Relaxed structures: bilayer SiH

The layers stand free in vacuum.

One layer alone (2 H and 2 Si atoms), relaxed in r2SCAN+rVV10:
4
Lattice="3.8639 0 0 -1.9319 3.3462 0 0 0 25.92" pbc="T T F"
H 1.932 1.115 13.629
Si 1.932 1.115 15.122
Si 0 2.231 15.845
H 0 2.231 17.339
